Relaxed structures from a DFT study of these cases:
- Ti vacancy in Al3Ti (I4/mmm)
- interstitial Al in Al3Ti (I4/mmm)
- interstitial Ti in Al3Ti (I4/mmm)
- Al on Ti's site in Al3Ti (I4/mmm)
- Al vacancy in Al3Ti (I4/mmm)
- Ti on Al's site in Al3Ti (I4/mmm)

They can include metastable forms and reference structures, such as a clean host or a free molecule. Learned potentials proposed many of the starting structures, and made any amorphous part.

A periodic cell (Al191Ti65), relaxed in r2SCAN:
256
Lattice="0 0 17.1116 0 15.3065 8.5558 -15.3065 0 8.5558" pbc="T T T"
Al -1.913 0.011 2.142
Al -7.651 -0.001 4.277
Al -3.825 0.003 4.28
Al -0.002 0.003 4.28
Ti -5.74 1.913 4.278
Ti -1.913 1.918 4.283
Al -3.828 3.828 4.28
Al 0.001 3.828 4.28
Ti -1.913 5.746 4.284
Al -9.565 0.001 6.416
Al -5.74 0 6.417
Al -1.913 0 6.42
Al -7.653 1.913 6.417
Al -3.827 1.913 6.419
Al 0.001 1.913 6.419
Al -5.741 3.825 6.417
Al -1.913 3.826 6.42
Al -3.829 5.735 6.419
Al -1.913 7.654 6.428
Al -1.913 9.564 8.539
Ti 0 11.48 8.546
Ti -15.301 0.02 8.564
Ti -11.478 0.004 8.553
Ti -7.653 0 8.555
Al -13.389 1.92 8.559
Al -9.566 1.914 8.556
Al -5.739 1.911 8.557
Al -1.913 1.91 8.558
Ti -11.479 3.828 8.556
Ti -7.654 3.825 8.556
Ti -3.827 3.824 8.559
Ti 0.001 3.824 8.559
Al -9.567 5.739 8.556
Al -5.744 5.733 8.559
Al -1.913 5.731 8.564
Ti -7.655 7.649 8.553
Ti -3.832 7.633 8.564
Al -13.393 0.002 10.693
Al -9.57 0.002 10.692
Al -5.742 0 10.696
Al -15.305 1.918 10.7
Al -11.479 1.915 10.696
Al -7.655 1.914 10.694
Al -3.828 1.912 10.699
Al 0.001 1.912 10.699
Al -13.392 3.83 10.697
Al -9.567 3.827 10.695
Al -5.742 3.824 10.697
Al -1.913 3.823 10.699
Al -11.478 5.74 10.694
Al -7.654 5.738 10.696
Al -3.829 5.735 10.7
Al -1.913 7.643 10.698
Al -9.563 7.652 10.692
Al -5.74 7.651 10.693
Al -7.652 9.565 10.691
Al -3.814 9.558 10.688
Al -0.012 9.558 10.688
Al -5.736 11.48 10.687
Al -1.913 11.48 10.705
Al -3.814 13.401 10.688
Al -0.012 13.401 10.688
Al -11.482 -0.001 12.833
Al -7.66 0.004 12.831
Al -3.84 0.005 12.841
Ti -13.393 1.913 12.834
Ti -9.568 1.915 12.833
Ti -5.744 1.915 12.836
Ti -1.913 1.908 12.839
Al -11.479 3.826 12.834
Al -7.654 3.827 12.834
Al -3.828 3.825 12.836
Al 0.001 3.825 12.836
Ti -13.389 5.738 12.836
Ti -9.565 5.739 12.833
Ti -5.74 5.741 12.834
Ti -1.913 5.736 12.839
Al -15.293 7.649 12.841
Al -11.473 7.649 12.831
Al -7.651 7.654 12.833
Al -3.825 7.65 12.836
Al -0.002 7.65 12.836
Ti -13.373 9.562 12.825
Ti -9.564 9.566 12.831
Ti -5.736 9.567 12.828
Ti -1.913 9.563 12.84
Al -7.65 11.48 12.831
Al -3.823 11.48 12.831
Al -0.004 11.48 12.831
Ti -9.564 13.394 12.831
Ti -5.736 13.392 12.828
Ti -1.913 13.397 12.84
Al -13.393 0 14.973
Al -9.568 0.001 14.972
Al -5.744 0.004 14.973
Al -1.913 0 14.984
Al -11.481 1.913 14.973
Al -7.657 1.917 14.973
Al -3.829 1.918 14.975
Al -13.392 3.825 14.973
Al -9.567 3.827 14.973
Al -5.741 3.828 14.973
Al -1.913 3.827 14.976
Al -15.304 5.735 14.975
Al -11.476 5.736 14.973
Al -7.653 5.741 14.973
Al -3.827 5.74 14.974
Al 0.001 5.74 14.974
Al -13.389 7.649 14.973
Al -9.565 7.652 14.972
Al -5.74 7.654 14.973
Al -1.913 7.653 14.976
Al -15.291 9.552 14.973
Al -11.475 9.564 14.971
Al -7.653 9.566 14.971
Al -3.826 9.567 14.973
Al 0 9.567 14.973
Al -13.394 11.48 14.962
Al -9.566 11.48 14.969
Al -5.74 11.48 14.969
Al -1.913 11.48 14.973
Al -11.475 13.396 14.971
Al -7.653 13.394 14.971
Al -3.826 13.393 14.973
Al 0 13.393 14.973
Ti -11.48 0 17.111
Ti -7.655 0.004 17.109
Ti -3.832 0.02 17.12
Al -13.394 1.911 17.113
Al -9.567 1.914 17.112
Al -5.744 1.92 17.115
Al -1.913 1.922 17.12
Ti -11.479 3.825 17.112
Ti -7.654 3.828 17.112
Ti -3.827 3.829 17.114
Ti 0.001 3.829 17.114
Al -13.389 5.733 17.115
Al -9.566 5.739 17.112
Al -5.739 5.742 17.113
Al -1.913 5.743 17.114
Ti -15.301 7.633 17.12
Ti -11.478 7.649 17.109
Ti -7.653 7.653 17.111
Ti -3.826 7.657 17.117
Ti -0.001 7.657 17.117
Al -13.389 9.553 17.105
Al -9.568 9.565 17.109
Al -5.743 9.568 17.11
Al -1.913 9.57 17.114
Ti -11.485 11.48 17.106
Ti -7.658 11.48 17.107
Ti -3.831 11.48 17.105
Al -13.389 13.407 17.105
Al -9.568 13.394 17.109
Al -5.743 13.391 17.11
Al -1.913 13.389 17.114
Ti -3.826 15.302 17.117
Ti -0.001 15.302 17.117
Al -9.563 0.002 19.248
Al -5.74 0.002 19.249
Al -11.478 1.914 19.25
Al -7.655 5.74 19.25
Al -13.393 7.651 19.249
Al -9.57 7.652 19.248
Al -11.482 9.565 19.247
Al -7.658 9.565 19.245
Al -13.397 11.48 19.243
Al -9.57 11.48 19.246
Al -5.751 11.48 19.247
Al -1.913 11.48 19.24
Al -11.482 13.394 19.247
Al -7.658 13.395 19.245
Al -13.391 0 19.252
Al -7.654 1.915 19.251
Al -3.829 1.918 19.256
Al -13.392 3.824 19.253
Al -9.567 3.827 19.251
Al -5.742 3.83 19.253
Al -1.913 3.831 19.255
Al -15.305 5.735 19.256
Al -11.479 5.738 19.251
Al -3.828 5.742 19.254
Al 0.001 5.742 19.254
Al -5.742 7.653 19.252
Al -1.913 7.657 19.258
Al -3.835 9.579 19.257
Al -3.835 13.381 19.257
Al -1.913 15.302 19.258
Al -15.293 0.005 21.396
Al -11.473 0.004 21.386
Ti -13.389 1.915 21.392
Ti -9.565 1.915 21.389
Al -11.479 3.827 21.39
Al -7.654 3.826 21.39
Ti -13.393 5.741 21.39
Ti -9.568 5.739 21.389
Ti -5.744 5.738 21.392
Al -7.66 7.649 21.386
Al -3.84 7.649 21.396
Al -11.482 7.654 21.389
Ti -13.397 9.567 21.384
Ti -9.569 9.566 21.387
Ti -5.76 9.562 21.381
Ti -1.913 9.567 21.4
Al -11.483 11.48 21.387
Al -7.662 11.48 21.381
Al -3.829 11.48 21.407
Ti -13.397 13.392 21.384
Ti -9.569 13.394 21.387
Ti -5.76 13.398 21.381
Ti -1.913 13.393 21.4
Al -13.389 0.004 23.528
Al -15.304 1.918 23.531
Al -11.476 1.917 23.528
Al -13.392 3.828 23.529
Al -9.567 3.827 23.528
Al -11.481 5.741 23.528
Al -7.657 5.736 23.528
Al -5.744 7.649 23.528
Al -13.393 7.654 23.528
Al -9.568 7.652 23.528
Al -11.48 9.566 23.527
Al -7.658 9.564 23.526
Al -3.842 9.552 23.528
Al -13.393 11.48 23.525
Al -9.567 11.48 23.525
Al -5.74 11.48 23.517
Ti -1.913 11.48 23.528
Al -11.48 13.394 23.527
Al -7.658 13.396 23.526
Al -3.842 13.408 23.528
Al -13.394 5.742 25.668
Ti -11.48 7.653 25.667
Al -13.39 9.568 25.665
Al -9.565 9.565 25.665
Al -5.745 9.553 25.661
Ti -15.302 11.48 25.661
Ti -11.475 11.48 25.663
Ti -7.648 11.48 25.662
Ti -3.826 11.48 25.657
Al -13.39 13.391 25.665
Al -9.565 13.394 25.665
Al -5.745 13.407 25.661
Al -1.913 13.396 25.65
Al -13.391 7.653 27.808
Al -15.298 9.579 27.813
Al -11.475 9.565 27.801
Al -13.382 11.48 27.803
Al -9.563 11.48 27.802
Al -15.298 13.381 27.813
Al -11.475 13.395 27.801
Al -7.652 13.394 27.803
Al -11.471 11.48 29.937
Ti -13.373 13.398 29.937
Al -15.304 11.48 29.962
Al -15.291 13.408 32.084

A periodic cell (Al193Ti63), relaxed in r2SCAN:
256
Lattice="0 0 17.1116 0 15.3065 8.5558 -15.3065 0 8.5558" pbc="T T T"
Al 0 0 0
Al -1.961 0 2.136
Al 0 1.961 2.136
Al 0 0 4.249
Ti -1.904 1.904 4.249
Al -7.653 0 4.278
Al -3.835 0 4.279
Al -3.825 3.825 4.28
Al 0 3.835 4.279
Al 0 7.653 4.278
Al -9.565 0 6.419
Al -5.74 0 6.416
Al -1.91 0 6.408
Al -7.651 1.914 6.417
Al -3.824 1.91 6.412
Al 0 1.91 6.408
Al -5.738 3.826 6.415
Al -1.91 3.824 6.412
Al -3.826 5.738 6.415
Al 0 5.74 6.416
Al -1.914 7.651 6.417
Al 0 9.565 6.419
Ti -11.464 0 8.556
Ti -7.647 0 8.556
Ti -3.824 0 8.556
Ti 0 0 8.556
Al -13.364 1.942 8.556
Al -9.56 1.918 8.556
Al -5.736 1.913 8.556
Al -1.911 1.911 8.556
Ti -11.461 3.845 8.556
Ti -7.649 3.828 8.556
Ti -3.822 3.822 8.556
Ti 0 3.824 8.556
Al -9.559 5.747 8.556
Al -5.737 5.737 8.556
Al -1.913 5.736 8.556
Ti -3.828 7.649 8.556
Ti 0 7.647 8.556
Ti -7.653 7.653 8.556
Al -5.747 9.559 8.556
Al -1.918 9.56 8.556
Ti -3.845 11.461 8.556
Ti 0 11.464 8.556
Al -1.942 13.364 8.556
Al -13.346 0 10.692
Al -9.565 0 10.693
Al -5.74 0 10.696
Al -1.91 0 10.703
Al -11.466 1.927 10.687
Al -7.651 1.914 10.695
Al -3.824 1.91 10.7
Al 0 1.91 10.703
Al -13.379 3.84 10.687
Al -9.558 3.834 10.695
Al -5.738 3.826 10.697
Al -1.91 3.824 10.7
Al -11.473 5.749 10.695
Al -7.651 5.742 10.695
Al -3.826 5.738 10.697
Al 0 5.74 10.696
Al -9.565 7.656 10.695
Al -5.742 7.651 10.695
Al -1.914 7.651 10.695
Al -7.656 9.565 10.695
Al -3.834 9.558 10.695
Al 0 9.565 10.693
Al -5.749 11.473 10.695
Al -1.927 11.466 10.687
Al 0 13.346 10.692
Al -3.84 13.379 10.687
Al -11.471 0 12.834
Al -7.653 0 12.834
Al -3.835 0 12.833
Ti -13.402 1.904 12.805
Ti -9.562 1.916 12.833
Ti -5.745 1.916 12.834
Al -11.481 3.825 12.836
Al -7.653 3.829 12.834
Al -3.825 3.825 12.832
Al 0 3.835 12.833
Ti -13.391 5.745 12.833
Ti -9.566 5.741 12.835
Ti -5.741 5.741 12.833
Ti -1.916 5.745 12.834
Al -11.477 7.653 12.834
Al -7.653 7.653 12.834
Al -3.829 7.653 12.834
Al 0 7.653 12.834
Ti -13.391 9.562 12.834
Ti -9.566 9.566 12.833
Ti -5.741 9.566 12.835
Ti -1.916 9.562 12.833
Al -7.653 11.477 12.834
Al -3.825 11.481 12.836
Al 0 11.471 12.834
Ti -9.562 13.391 12.834
Ti -5.745 13.391 12.833
Ti -1.904 13.402 12.805
Al 0 0 12.863
Ti -1.904 1.904 12.862
Al -13.396 0 14.964
Al -9.567 0 14.972
Al -5.742 0 14.975
Al -1.961 0 14.976
Al -11.482 1.91 14.968
Al -7.655 1.914 14.973
Al -3.84 1.927 14.98
Al 0 1.961 14.976
Al -13.397 3.824 14.968
Al -9.569 3.826 14.971
Al -5.749 3.834 14.972
Al -1.927 3.84 14.98
Al -11.48 5.738 14.971
Al -7.656 5.742 14.972
Al -3.834 5.749 14.972
Al 0 5.742 14.975
Al -13.392 7.651 14.973
Al -9.565 7.651 14.972
Al -5.742 7.656 14.972
Al -1.914 7.655 14.973
Al -11.473 9.558 14.972
Al -7.651 9.565 14.972
Al -3.826 9.569 14.971
Al 0 9.567 14.972
Al -13.379 11.466 14.98
Al -9.558 11.473 14.972
Al -5.738 11.48 14.971
Al -1.91 11.482 14.968
Al -11.466 13.379 14.98
Al -7.651 13.392 14.973
Al -3.824 13.397 14.968
Al 0 13.396 14.964
Ti -11.483 0 17.112
Ti -7.66 0 17.112
Ti -3.842 0 17.112
Al -13.396 1.911 17.112
Al -9.57 1.913 17.112
Al -5.747 1.918 17.112
Al -1.942 1.942 17.112
Ti -11.484 3.822 17.112
Ti -7.657 3.828 17.112
Ti -3.845 3.845 17.112
Ti 0 3.842 17.112
Al -13.394 5.736 17.112
Al -9.569 5.737 17.112
Al -5.747 5.747 17.112
Al -1.918 5.747 17.112
Ti -11.478 7.649 17.112
Ti -7.653 7.653 17.112
Ti -3.828 7.657 17.112
Ti 0 7.66 17.112
Al -13.389 9.56 17.112
Al -9.559 9.559 17.112
Al -5.737 9.569 17.112
Al -1.913 9.57 17.112
Ti -11.461 11.461 17.112
Ti -7.649 11.478 17.112
Ti -3.822 11.484 17.112
Ti 0 11.483 17.112
Al -13.364 13.364 17.112
Al -9.56 13.389 17.112
Al -5.736 13.394 17.112
Al -1.911 13.396 17.112
Al -5.742 0 19.249
Al -3.84 1.927 19.243
Al -1.927 3.84 19.243
Al 0 5.742 19.249
Al -13.379 11.466 19.243
Al -11.466 13.379 19.243
Al -13.396 0 19.259
Al -9.567 0 19.252
Al -11.482 1.91 19.255
Al -7.655 1.914 19.25
Al -13.397 3.824 19.255
Al -9.569 3.826 19.253
Al -5.749 3.834 19.251
Al -11.48 5.738 19.253
Al -7.656 5.742 19.251
Al -3.834 5.749 19.251
Al -13.392 7.651 19.25
Al -9.565 7.651 19.251
Al -5.742 7.656 19.251
Al -1.914 7.655 19.25
Al -11.473 9.558 19.251
Al -7.651 9.565 19.251
Al -3.826 9.569 19.253
Al 0 9.567 19.252
Al -9.558 11.473 19.251
Al -5.738 11.48 19.253
Al -1.91 11.482 19.255
Al -7.651 13.392 19.25
Al -3.824 13.397 19.255
Al 0 13.396 19.259
Al -11.471 0 21.389
Ti -13.402 1.904 21.418
Ti -9.562 1.916 21.39
Ti -5.745 1.916 21.389
Al -11.481 3.825 21.387
Al -7.653 3.829 21.39
Ti -13.391 5.745 21.39
Ti -9.566 5.741 21.389
Ti -5.741 5.741 21.39
Ti -1.916 5.745 21.389
Al -11.477 7.653 21.39
Al -7.653 7.653 21.39
Al -3.829 7.653 21.39
Ti -13.391 9.562 21.389
Ti -9.566 9.566 21.39
Ti -5.741 9.566 21.389
Ti -1.916 9.562 21.39
Al -11.481 11.481 21.392
Al -7.653 11.477 21.39
Al -3.825 11.481 21.387
Al 0 11.471 21.389
Ti -13.402 13.402 21.361
Ti -9.562 13.391 21.389
Ti -5.745 13.391 21.39
Ti -1.904 13.402 21.418
Al -13.346 0 23.532
Al -11.466 1.927 23.536
Al -13.379 3.84 23.536
Al -9.558 3.834 23.528
Al -11.473 5.749 23.528
Al -7.651 5.742 23.528
Al -13.392 7.655 23.529
Al -9.565 7.656 23.528
Al -5.742 7.651 23.528
Al -11.48 9.569 23.526
Al -7.656 9.565 23.528
Al -3.834 9.558 23.528
Al -13.397 11.482 23.524
Al -9.569 11.48 23.526
Al -5.749 11.473 23.528
Al -1.927 11.466 23.536
Al 0 13.346 23.532
Al -11.482 13.397 23.524
Al -7.655 13.392 23.529
Al -3.84 13.379 23.536
Al -13.389 5.747 25.667
Ti -11.478 7.657 25.667
Al -13.394 9.57 25.667
Al -9.569 9.569 25.667
Ti -11.484 11.484 25.667
Ti -7.657 11.478 25.667
Al -13.396 13.396 25.667
Al -9.57 13.394 25.667
Al -5.747 13.389 25.667
Al -13.392 7.655 27.806
Al -11.48 9.569 27.809
Al -13.397 11.482 27.811
Al -9.569 11.48 27.809
Al -11.482 13.397 27.811
Al -7.655 13.392 27.806
Al -11.481 11.481 29.943
Ti -13.402 13.402 29.974
